Relaxed point defects in SmOsSi3 (I4mm)

Each is one defect in a periodic cell, named by the atoms that it adds and removes. Nearby atoms may have rearranged, and its site needn't be the most stable one. Unless it was free, the lattice is the bulk crystal's, which may come from another functional.

One interstitial H atom (HOs2Si6Sm2), relaxed in r2SCAN with the lattice free:
11
Lattice="-0.007 -0.0452 9.9764 2.1332 -2.0383 -14.9564 4.2504 4.2172 -0.0223" pbc="T T T"
Os 6.336 2.18 -11.537
H 2.1 -0.809 -10.377
Si 2.088 -0.106 -7.597
Os 4.204 0.01 -6.545
Sm 6.286 2.121 -4.931
Si 2.099 0.013 -2.682
Si 4.195 1.985 -2.591
Si 2.079 2.054 0.768
Si 4.149 2.056 2.353
Sm 2.128 2.088 5.023
Si 4.193 4.088 5.825
